Relaxed surfaces of AgGaS2 (I-42d)

Miller indices refer to the conventional cell with roughly a = 5.7 Å, c = 10.3 Å. A slab's termination, or an adsorbate's site, needn't be the most stable one. Unless it was free, the lattice is the bulk crystal's, which may come from another functional.

A (110) slab with CO added as an adsorbate (Ag6CGa6OS12), relaxed in r2SCAN with the first 12 atoms held:
26
Lattice="6.6002 0 0 -1.5806 6.4082 0 0 0 24.8953" pbc="T T F"
S 2.925 5.662 5.58
S 0.08 2.277 6.263
Ga 6.198 0.102 6.621
Ag 2.317 3.497 6.583
Ag 1.964 6.291 7.814
S -0.534 5.493 8.009
Ga -0.755 3.207 8.159
S 3.7 2.427 8.404
S 0.37 2.503 10.036
Ga 2.549 3.172 10.243
S 2.64 5.465 10.245
Ag -1.573 6.379 10.201
S 3.435 2.253 12.138
Ag -0.763 3.132 12.219
Ga 1.751 6.371 12.156
S -0.42 5.675 12.355
S 2.893 5.66 14.007
Ga -1.537 6.372 14.23
S 0.28 2.242 14.398
Ag 2.754 3.117 14.528
Ga 5.358 3.218 15.732
S -0.75 5.384 16.12
Ag 1.77 6.189 16.272
S 3.658 2.305 16.701
C 2.609 5.301 18.033
O 2.995 5.175 19.086

A (110) slab with CO added as an adsorbate (Ag6CGa6OS12), relaxed in r2SCAN with the first 12 atoms held:
26
Lattice="6.6002 0 0 -1.5806 6.4082 0 0 0 24.8953" pbc="T T F"
S 2.925 5.662 5.58
S 0.08 2.277 6.263
Ga 6.198 0.102 6.621
Ag 2.317 3.497 6.583
Ag 1.964 6.291 7.814
S -0.534 5.493 8.009
Ga -0.755 3.207 8.159
S 3.7 2.427 8.404
S 0.37 2.503 10.036
Ga 2.549 3.172 10.243
S 2.64 5.465 10.245
Ag -1.573 6.379 10.201
S 3.424 2.262 12.15
Ag 5.793 3.199 12.164
Ga 1.767 6.377 12.159
S -0.418 5.719 12.369
S 2.909 5.636 14.012
Ga 0.035 0.012 14.242
S 0.206 2.306 14.35
Ag 2.686 3.085 14.553
Ag 3.141 0.389 15.792
Ga 5.57 3.312 15.953
S -0.667 5.549 16.151
S 3.7 2.557 16.804
C 0.271 2.709 17.773
O 0.597 2.314 18.772
